Relaxed structures from a DFT study of the etch step (*N)SiF3 + HCl(g) → *NH + SiClF3(g) (HCl breaking the last Si-N back bond; once the site has reacted with 2 HF) on amorphous Si3N4 with 4.3 F and 4.3 NH per nm²

They can include metastable forms, forms that only their symmetry keeps from distorting, and reference structures, such as a clean host or a free molecule. Many lattices were held, and may come from another functional. Learned potentials proposed many of the starting structures, and made any amorphous part.

A slab (1 Cl, 7 F, 21 H, 41 N and 31 Si atoms), relaxed in r2SCAN+rVV10 with the first 39 atoms held:
101
Lattice="10.7284 0 0 0.5929 10.8538 0 0 0 25" pbc="T T F"
H 2.188 4.547 6
H 5.754 2.33 6.18
H 10.494 4.261 6.169
H 3.997 7.335 6.398
H 6.981 8.052 6.418
H 3.483 2.948 6.589
H 6.258 10.457 6.727
H 5.228 4.859 6.786
Si 1.007 4.577 6.898
H 1.956 8.568 7.009
H 10.335 1.802 7.179
N 3.734 6.919 7.282
Si 5.192 1.868 7.478
N 3.711 2.662 7.536
N 8.811 6.255 7.483
H 2.967 10.382 7.474
N 5.474 0.144 7.553
H 8.732 0.884 7.606
H 11.187 8.916 7.608
N 0.959 6.191 7.706
Si 7.428 7.49 7.714
N 8.138 0.096 7.828
Si 4.791 5.75 7.882
Si 2.231 7.385 7.867
N 10.335 8.554 8.019
N 1.193 3.546 8.275
Si 10.277 6.88 8.401
N 3.258 10.443 8.433
Si 10.619 2.415 8.501
N 6.178 6.616 8.522
Si 6.697 0.455 8.707
N 6.376 2.136 8.839
Si 2.889 3.427 8.774
Si 9.291 9.658 8.783
Si 8.696 4.95 8.914
N 7.897 8.588 8.904
N 9.094 3.269 8.985
N 3.942 4.813 9.137
N 2.371 7.853 9.543
Si 2.265 0.791 9.644
N 0.542 1.163 9.607
Si 3.484 9.261 9.643
Si 7.465 3.05 9.802
N 9.789 5.974 9.788
N 7.267 4.747 9.857
N 3.101 2.251 9.992
N 4.988 8.638 10.008
Si 6.653 8.911 10.043
Si 6.436 6.198 10.202
N 7.113 10.533 10.341
N 9.667 10.45 10.315
Si 3.919 5.091 10.829
Si 10.498 0.295 10.921
N 3.411 10.554 10.864
N 7.108 7.557 11.046
Si 1.958 7.078 11.099
N 5.028 6.276 11.225
N 2.286 5.361 11.268
N 7.678 2.549 11.429
Si 10.017 5.811 11.453
Si 8.432 10.335 11.519
Si 3.631 2.443 11.636
Si 4.704 7.916 11.603
N 4.613 3.798 11.662
N 11.094 7.127 11.717
N 10.469 4.159 11.81
N 0.977 9.806 11.778
N 3.048 7.982 12.125
N 4.745 1.257 12.206
N 10.204 1.434 12.189
Si 9.301 2.885 12.203
Si 4.487 10.634 12.248
Si 1.403 4.276 12.337
N 8.957 8.887 12.43
Si 6.436 1.775 12.487
N 2.201 2.776 12.542
N 8.721 6.05 12.548
Si 7.92 7.529 12.517
Si 10.651 8.611 12.496
N 5.431 9.205 12.516
H 1.489 2.043 12.609
H 4.948 4.09 12.575
N 7.386 0.427 12.87
Si 2.193 9.31 12.91
H 10.114 0.963 13.086
H 8.723 5.476 13.382
H 5.585 9.07 13.512
N 3.275 10.503 13.529
F 6.256 2.746 13.741
F 8.906 3.161 13.726
H 7.901 10.765 13.738
F 1.354 5.012 13.759
F 7.03 7.537 13.848
N 0.916 8.733 13.932
H 1.025 7.984 14.606
Si 2.418 0.42 14.994
F 1.066 1.231 15.021
F 3.586 1.434 15.314
Cl 6.566 10.183 15.818
H 5.526 0.533 15.875
F 2.938 10.262 16.196

A slab (1 Cl, 7 F, 21 H, 41 N and 31 Si atoms), relaxed in r2SCAN+rVV10 with the first 39 atoms held:
101
Lattice="10.7284 0 0 0.5929 10.8538 0 0 0 25" pbc="T T F"
H 2.188 4.547 6
H 5.754 2.33 6.18
H 10.494 4.261 6.169
H 3.997 7.335 6.398
H 6.981 8.052 6.418
H 3.483 2.948 6.589
H 6.258 10.457 6.727
H 5.228 4.859 6.786
Si 1.007 4.577 6.898
H 1.956 8.568 7.009
H 10.335 1.802 7.179
N 3.734 6.919 7.282
Si 5.192 1.868 7.478
N 3.711 2.662 7.536
N 8.811 6.255 7.483
H 2.967 10.382 7.474
N 5.474 0.144 7.553
H 8.732 0.884 7.606
H 11.187 8.916 7.608
N 0.959 6.191 7.706
Si 7.428 7.49 7.714
N 8.138 0.096 7.828
Si 4.791 5.75 7.882
Si 2.231 7.385 7.867
N 10.335 8.554 8.019
N 1.193 3.546 8.275
Si 10.277 6.88 8.401
N 3.258 10.443 8.433
Si 10.619 2.415 8.501
N 6.178 6.616 8.522
Si 6.697 0.455 8.707
N 6.376 2.136 8.839
Si 2.889 3.427 8.774
Si 9.291 9.658 8.783
Si 8.696 4.95 8.914
N 7.897 8.588 8.904
N 9.094 3.269 8.985
N 3.942 4.813 9.137
N 2.371 7.853 9.543
N 0.532 1.142 9.597
Si 3.485 9.257 9.639
Si 2.246 0.792 9.652
Si 7.464 3.047 9.805
N 9.788 5.974 9.784
N 7.271 4.744 9.858
N 3.059 2.269 10.012
N 4.99 8.635 9.994
Si 6.66 8.914 10.05
Si 6.446 6.193 10.197
N 9.676 10.421 10.324
N 7.12 10.537 10.348
Si 3.939 5.076 10.825
Si 10.486 0.296 10.94
N 3.408 10.555 10.88
N 7.115 7.55 11.042
Si 1.97 7.056 11.088
N 5.039 6.266 11.223
N 2.3 5.339 11.264
N 7.676 2.532 11.423
Si 10.027 5.801 11.443
Si 8.441 10.329 11.54
Si 3.656 2.459 11.623
N 4.701 3.775 11.588
Si 4.72 7.9 11.585
N 11.105 7.122 11.69
N 10.472 4.145 11.776
N 0.995 9.821 11.824
N 3.066 7.959 12.121
N 4.739 1.264 12.209
N 10.105 1.399 12.185
Si 9.289 2.873 12.198
Si 4.542 10.625 12.193
Si 1.393 4.243 12.308
N 8.968 8.874 12.435
Si 6.437 1.771 12.5
H 5.035 4.069 12.503
N 8.742 6.042 12.549
Si 7.936 7.514 12.512
Si 10.653 8.593 12.497
N 5.468 9.199 12.46
N 2.255 2.784 12.56
N 7.298 0.37 12.879
Si 2.174 9.241 12.928
H 10.631 1.212 13.039
H 8.725 5.45 13.37
H 5.825 9.116 13.409
H 2.359 2.658 13.567
F 6.268 2.77 13.723
F 8.903 3.22 13.707
N 3.407 10.293 13.665
H 7.515 0.053 13.812
F 1.338 4.931 13.755
F 7.022 7.531 13.825
N 0.918 8.633 13.931
H 4.033 9.634 14.147
F 1.038 0.911 14.548
H 1.015 7.85 14.565
Si 2.526 0.525 15.148
F 2.947 2.071 15.238
Cl 5.232 10.836 15.66
F 2.568 10.613 16.417

A slab (1 Cl, 7 F, 21 H, 41 N and 31 Si atoms), relaxed in r2SCAN+rVV10 with the first 39 atoms held:
101
Lattice="10.7284 0 0 0.5929 10.8538 0 0 0 25" pbc="T T F"
H 2.188 4.547 6
H 5.754 2.33 6.18
H 10.494 4.261 6.169
H 3.997 7.335 6.398
H 6.981 8.052 6.418
H 3.483 2.948 6.589
H 6.258 10.457 6.727
H 5.228 4.859 6.786
Si 1.007 4.577 6.898
H 1.956 8.568 7.009
H 10.335 1.802 7.179
N 3.734 6.919 7.282
Si 5.192 1.868 7.478
N 3.711 2.662 7.536
N 8.811 6.255 7.483
H 2.967 10.382 7.474
N 5.474 0.144 7.553
H 8.732 0.884 7.606
H 11.187 8.916 7.608
N 0.959 6.191 7.706
Si 7.428 7.49 7.714
N 8.138 0.096 7.828
Si 4.791 5.75 7.882
Si 2.231 7.385 7.867
N 10.335 8.554 8.019
N 1.193 3.546 8.275
Si 10.277 6.88 8.401
N 3.258 10.443 8.433
Si 10.619 2.415 8.501
N 6.178 6.616 8.522
Si 6.697 0.455 8.707
N 6.376 2.136 8.839
Si 2.889 3.427 8.774
Si 9.291 9.658 8.783
Si 8.696 4.95 8.914
N 7.897 8.588 8.904
N 9.094 3.269 8.985
N 3.942 4.813 9.137
N 2.371 7.853 9.543
Si 2.263 0.792 9.647
N 0.541 1.163 9.606
Si 3.483 9.262 9.644
Si 7.464 3.051 9.801
N 9.791 5.972 9.787
N 7.268 4.747 9.858
N 3.102 2.252 9.991
N 4.988 8.639 10.009
Si 6.654 8.911 10.047
Si 6.438 6.199 10.202
N 9.672 10.446 10.314
N 7.118 10.532 10.344
Si 3.928 5.088 10.828
Si 10.501 0.296 10.924
N 3.406 10.553 10.868
N 7.117 7.553 11.043
Si 1.964 7.072 11.102
N 5.029 6.278 11.227
N 2.294 5.35 11.279
N 7.679 2.547 11.427
Si 10.02 5.806 11.45
Si 8.439 10.33 11.519
Si 3.652 2.443 11.629
N 4.65 3.791 11.631
Si 4.695 7.918 11.602
N 11.099 7.119 11.715
N 10.468 4.153 11.801
N 0.976 9.806 11.783
N 3.044 7.978 12.131
N 4.758 1.253 12.2
N 10.191 1.429 12.186
Si 9.303 2.88 12.199
Si 4.484 10.635 12.25
Si 1.4 4.262 12.333
N 8.963 8.884 12.431
Si 6.44 1.775 12.481
H 4.976 4.084 12.547
N 8.725 6.047 12.548
Si 7.926 7.526 12.513
Si 10.659 8.604 12.492
N 5.446 9.204 12.508
N 2.248 2.8 12.554
N 7.381 0.42 12.872
H 1.67 2.032 12.886
Si 2.19 9.329 12.923
H 10.144 0.967 13.089
H 8.721 5.468 13.378
H 5.6 9.046 13.5
N 3.261 10.54 13.495
F 6.263 2.751 13.736
F 8.908 3.166 13.722
F 1.315 4.981 13.769
H 7.965 10.786 13.756
F 7.042 7.539 13.852
N 0.914 8.715 13.934
H 3.528 10.494 14.472
H 1.032 7.937 14.571
F 0.657 1.995 15.052
Cl 3.497 2.484 15.769
Si 1.688 1.771 16.213
F 1.786 0.226 16.48
F 1.121 2.456 17.5

A slab (1 Cl, 7 F, 21 H, 41 N and 31 Si atoms), relaxed in r2SCAN+rVV10 with the first 39 atoms held:
101
Lattice="10.7284 0 0 0.5929 10.8538 0 0 0 25" pbc="T T F"
H 2.188 4.547 6
H 5.754 2.33 6.18
H 10.494 4.261 6.169
H 3.997 7.335 6.398
H 6.981 8.052 6.418
H 3.483 2.948 6.589
H 6.258 10.457 6.727
H 5.228 4.859 6.786
Si 1.007 4.577 6.898
H 1.956 8.568 7.009
H 10.335 1.802 7.179
N 3.734 6.919 7.282
Si 5.192 1.868 7.478
N 3.711 2.662 7.536
N 8.811 6.255 7.483
H 2.967 10.382 7.474
N 5.474 0.144 7.553
H 8.732 0.884 7.606
H 11.187 8.916 7.608
N 0.959 6.191 7.706
Si 7.428 7.49 7.714
N 8.138 0.096 7.828
Si 4.791 5.75 7.882
Si 2.231 7.385 7.867
N 10.335 8.554 8.019
N 1.193 3.546 8.275
Si 10.277 6.88 8.401
N 3.258 10.443 8.433
Si 10.619 2.415 8.501
N 6.178 6.616 8.522
Si 6.697 0.455 8.707
N 6.376 2.136 8.839
Si 2.889 3.427 8.774
Si 9.291 9.658 8.783
Si 8.696 4.95 8.914
N 7.897 8.588 8.904
N 9.094 3.269 8.985
N 3.942 4.813 9.137
N 2.371 7.853 9.543
Si 2.265 0.791 9.643
N 0.541 1.162 9.608
Si 3.483 9.262 9.645
Si 7.465 3.05 9.802
N 9.79 5.973 9.788
N 7.268 4.747 9.859
N 3.101 2.25 9.99
N 4.989 8.641 10.011
Si 6.654 8.911 10.044
Si 6.437 6.199 10.203
N 9.669 10.446 10.318
N 7.114 10.532 10.344
Si 3.918 5.091 10.829
Si 10.499 0.293 10.925
N 3.408 10.556 10.864
N 7.108 7.559 11.048
Si 1.957 7.078 11.097
N 5.028 6.274 11.226
N 2.284 5.361 11.265
N 7.678 2.545 11.427
Si 10.017 5.812 11.453
Si 8.432 10.333 11.523
Si 3.628 2.442 11.635
Si 4.702 7.915 11.602
N 4.608 3.797 11.664
N 11.094 7.129 11.714
N 10.468 4.161 11.812
N 0.977 9.811 11.796
N 3.046 7.984 12.115
N 4.744 1.255 12.202
N 10.202 1.436 12.188
Si 9.299 2.887 12.202
Si 4.486 10.631 12.246
Si 1.403 4.277 12.337
N 8.959 8.889 12.436
Si 6.431 1.78 12.489
N 2.193 2.77 12.534
N 8.723 6.052 12.549
Si 7.92 7.531 12.521
Si 10.654 8.609 12.501
N 5.425 9.2 12.528
H 1.472 2.044 12.571
H 4.948 4.087 12.576
N 7.374 0.425 12.874
Si 2.196 9.3 12.923
H 10.125 0.971 13.089
H 8.72 5.475 13.381
H 5.512 9.027 13.527
N 3.278 10.5 13.535
F 6.257 2.767 13.726
F 8.907 3.159 13.726
F 1.362 5.013 13.758
H 7.942 10.782 13.754
F 7.038 7.542 13.854
N 0.921 8.708 13.939
H 1.045 7.928 14.574
Si 2.436 0.485 14.963
F 1.055 1.243 15.004
F 3.595 1.506 15.236
Cl 3.991 7.383 15.535
H 3.614 8.46 16.127
F 2.995 10.363 16.215

A slab (1 Cl, 7 F, 21 H, 41 N and 31 Si atoms), relaxed in r2SCAN+rVV10 with the first 39 atoms held:
101
Lattice="10.7284 0 0 0.5929 10.8538 0 0 0 25" pbc="T T F"
H 2.188 4.547 6
H 5.754 2.33 6.18
H 10.494 4.261 6.169
H 3.997 7.335 6.398
H 6.981 8.052 6.418
H 3.483 2.948 6.589
H 6.258 10.457 6.727
H 5.228 4.859 6.786
Si 1.007 4.577 6.898
H 1.956 8.568 7.009
H 10.335 1.802 7.179
N 3.734 6.919 7.282
Si 5.192 1.868 7.478
N 3.711 2.662 7.536
N 8.811 6.255 7.483
H 2.967 10.382 7.474
N 5.474 0.144 7.553
H 8.732 0.884 7.606
H 11.187 8.916 7.608
N 0.959 6.191 7.706
Si 7.428 7.49 7.714
N 8.138 0.096 7.828
Si 4.791 5.75 7.882
Si 2.231 7.385 7.867
N 10.335 8.554 8.019
N 1.193 3.546 8.275
Si 10.277 6.88 8.401
N 3.258 10.443 8.433
Si 10.619 2.415 8.501
N 6.178 6.616 8.522
Si 6.697 0.455 8.707
N 6.376 2.136 8.839
Si 2.889 3.427 8.774
Si 9.291 9.658 8.783
Si 8.696 4.95 8.914
N 7.897 8.588 8.904
N 9.094 3.269 8.985
N 3.942 4.813 9.137
N 2.371 7.853 9.543
N 0.53 1.142 9.593
Si 3.49 9.26 9.642
Si 2.247 0.787 9.654
Si 7.465 3.051 9.804
N 9.792 5.972 9.786
N 7.272 4.747 9.86
N 3.043 2.276 10.026
N 4.995 8.635 10.005
Si 6.659 8.915 10.049
Si 6.445 6.2 10.202
N 9.672 10.426 10.319
N 7.121 10.537 10.351
Si 3.945 5.078 10.826
Si 10.495 0.28 10.928
N 3.416 10.552 10.865
N 7.116 7.558 11.05
Si 1.971 7.058 11.089
N 5.04 6.27 11.231
N 2.305 5.337 11.27
N 7.683 2.533 11.423
Si 10.028 5.798 11.448
Si 8.444 10.321 11.535
Si 3.67 2.452 11.627
N 4.713 3.771 11.58
Si 4.713 7.91 11.598
N 11.111 7.109 11.715
N 10.482 4.141 11.788
N 0.993 9.798 11.792
N 3.059 7.961 12.109
N 4.743 1.252 12.221
N 10.129 1.394 12.176
Si 9.3 2.865 12.196
Si 1.403 4.251 12.319
Si 4.483 10.627 12.251
N 8.978 8.873 12.44
Si 6.44 1.76 12.486
H 5.066 4.069 12.486
N 8.734 6.037 12.543
Si 7.936 7.519 12.518
Si 10.669 8.595 12.497
N 5.429 9.199 12.516
N 2.289 2.802 12.609
N 7.327 0.379 12.876
Si 2.207 9.269 12.909
H 10.57 1.162 13.06
H 8.717 5.448 13.367
H 5.56 9.034 13.51
N 3.286 10.456 13.549
H 2.501 2.775 13.605
F 6.277 2.749 13.728
F 8.924 3.189 13.715
H 7.495 0.011 13.799
F 1.346 4.934 13.773
F 7.046 7.529 13.848
N 0.939 8.68 13.936
H 1.07 7.881 14.546
Si 2.34 0.399 14.967
F 0.896 1.039 14.986
F 3.357 1.58 15.218
Cl 3.938 7.303 15.538
H 3.612 8.363 16.185
F 3.005 10.328 16.25

A slab (1 Cl, 7 F, 21 H, 41 N and 31 Si atoms), relaxed in r2SCAN+rVV10 with the first 39 atoms held:
101
Lattice="10.7284 0 0 0.5929 10.8538 0 0 0 25" pbc="T T F"
H 2.188 4.547 6
H 5.754 2.33 6.18
H 10.494 4.261 6.169
H 3.997 7.335 6.398
H 6.981 8.052 6.418
H 3.483 2.948 6.589
H 6.258 10.457 6.727
H 5.228 4.859 6.786
Si 1.007 4.577 6.898
H 1.956 8.568 7.009
H 10.335 1.802 7.179
N 3.734 6.919 7.282
Si 5.192 1.868 7.478
N 3.711 2.662 7.536
N 8.811 6.255 7.483
H 2.967 10.382 7.474
N 5.474 0.144 7.553
H 8.732 0.884 7.606
H 11.187 8.916 7.608
N 0.959 6.191 7.706
Si 7.428 7.49 7.714
N 8.138 0.096 7.828
Si 4.791 5.75 7.882
Si 2.231 7.385 7.867
N 10.335 8.554 8.019
N 1.193 3.546 8.275
Si 10.277 6.88 8.401
N 3.258 10.443 8.433
Si 10.619 2.415 8.501
N 6.178 6.616 8.522
Si 6.697 0.455 8.707
N 6.376 2.136 8.839
Si 2.889 3.427 8.774
Si 9.291 9.658 8.783
Si 8.696 4.95 8.914
N 7.897 8.588 8.904
N 9.094 3.269 8.985
N 3.942 4.813 9.137
N 2.371 7.853 9.543
Si 2.265 0.791 9.643
N 0.541 1.162 9.608
Si 3.483 9.261 9.645
Si 7.465 3.05 9.802
N 9.79 5.973 9.788
N 7.268 4.747 9.859
N 3.101 2.251 9.99
N 4.989 8.641 10.01
Si 6.654 8.911 10.044
Si 6.437 6.199 10.203
N 9.669 10.446 10.318
N 7.115 10.532 10.345
Si 3.918 5.091 10.829
Si 10.5 0.294 10.925
N 3.409 10.556 10.864
N 7.11 7.558 11.048
Si 1.957 7.078 11.096
N 5.028 6.274 11.227
N 2.285 5.361 11.266
N 7.678 2.544 11.427
Si 10.017 5.811 11.453
Si 8.432 10.333 11.523
Si 3.629 2.442 11.635
Si 4.701 7.915 11.602
N 4.61 3.797 11.662
N 11.094 7.129 11.712
N 10.468 4.16 11.812
N 0.977 9.811 11.795
N 3.046 7.985 12.114
N 4.744 1.254 12.202
N 10.202 1.435 12.189
Si 9.299 2.886 12.202
Si 4.486 10.631 12.246
Si 1.403 4.277 12.338
N 8.96 8.889 12.435
Si 6.431 1.78 12.489
N 2.195 2.772 12.538
N 8.724 6.052 12.55
Si 7.921 7.531 12.52
Si 10.654 8.608 12.5
N 5.426 9.2 12.525
H 1.478 2.043 12.583
H 4.951 4.087 12.574
N 7.374 0.424 12.874
Si 2.196 9.3 12.922
H 10.123 0.969 13.089
H 8.72 5.474 13.381
H 5.521 9.027 13.524
N 3.279 10.499 13.534
F 6.257 2.768 13.726
F 8.906 3.16 13.725
F 1.36 5.014 13.758
H 7.945 10.783 13.755
F 7.039 7.544 13.853
N 0.92 8.71 13.938
H 1.046 7.928 14.571
Si 2.454 0.462 14.978
F 1.08 1.231 15.039
F 3.623 1.471 15.254
Cl 3.941 7.322 15.501
H 3.639 8.385 16.156
F 3.019 10.323 16.216

A slab (7 F, 20 H, 41 N and 31 Si atoms), relaxed in r2SCAN+rVV10 with the first 39 atoms held:
99
Lattice="10.7284 0 0 0.5929 10.8538 0 0 0 25" pbc="T T F"
H 2.188 4.547 6
H 5.754 2.33 6.18
H 10.494 4.261 6.169
H 3.997 7.335 6.398
H 6.981 8.052 6.418
H 3.483 2.948 6.589
H 6.258 10.457 6.727
H 5.228 4.859 6.786
Si 1.007 4.577 6.898
H 1.956 8.568 7.009
H 10.335 1.802 7.179
N 3.734 6.919 7.282
Si 5.192 1.868 7.478
N 3.711 2.662 7.536
N 8.811 6.255 7.483
H 2.967 10.382 7.474
N 5.474 0.144 7.553
H 8.732 0.884 7.606
H 11.187 8.916 7.608
N 0.959 6.191 7.706
Si 7.428 7.49 7.714
N 8.138 0.096 7.828
Si 4.791 5.75 7.882
Si 2.231 7.385 7.867
N 10.335 8.554 8.019
N 1.193 3.546 8.275
Si 10.277 6.88 8.401
N 3.258 10.443 8.433
Si 10.619 2.415 8.501
N 6.178 6.616 8.522
Si 6.697 0.455 8.707
N 6.376 2.136 8.839
Si 2.889 3.427 8.774
Si 9.291 9.658 8.783
Si 8.696 4.95 8.914
N 7.897 8.588 8.904
N 9.094 3.269 8.985
N 3.942 4.813 9.137
N 2.371 7.853 9.543
Si 2.264 0.791 9.644
N 0.541 1.162 9.607
Si 3.483 9.261 9.643
Si 7.466 3.049 9.802
N 9.79 5.973 9.788
N 7.268 4.746 9.859
N 3.1 2.251 9.991
N 4.988 8.639 10.007
Si 6.654 8.911 10.044
Si 6.437 6.198 10.202
N 9.667 10.448 10.317
N 7.113 10.533 10.344
Si 3.919 5.09 10.829
Si 10.499 0.293 10.923
N 3.409 10.554 10.864
N 7.109 7.556 11.047
Si 1.959 7.076 11.098
N 5.028 6.274 11.225
N 2.285 5.359 11.266
N 7.679 2.543 11.426
Si 10.017 5.809 11.453
Si 8.431 10.333 11.522
Si 3.63 2.442 11.636
Si 4.703 7.914 11.599
N 4.612 3.796 11.661
N 11.095 7.126 11.714
N 10.467 4.157 11.809
N 0.979 9.804 11.78
N 3.048 7.979 12.123
N 4.744 1.255 12.202
N 10.202 1.431 12.19
Si 9.3 2.882 12.203
Si 4.485 10.633 12.247
Si 1.401 4.275 12.336
N 8.96 8.888 12.432
Si 6.431 1.78 12.489
N 2.2 2.776 12.54
N 8.723 6.051 12.55
Si 7.922 7.529 12.517
Si 10.654 8.608 12.495
N 5.431 9.203 12.515
H 1.492 2.042 12.617
H 4.948 4.086 12.575
N 7.371 0.422 12.873
Si 2.194 9.308 12.913
H 10.134 0.968 13.093
H 8.72 5.474 13.381
H 5.563 9.047 13.511
N 3.28 10.495 13.53
F 6.259 2.767 13.726
F 8.908 3.157 13.725
F 1.35 5.014 13.756
F 7.033 7.543 13.849
H 7.962 10.793 13.76
N 0.917 8.726 13.932
H 1.024 7.974 14.602
Si 2.447 0.418 14.999
F 1.086 1.216 15.032
F 3.623 1.419 15.287
F 2.979 10.255 16.199
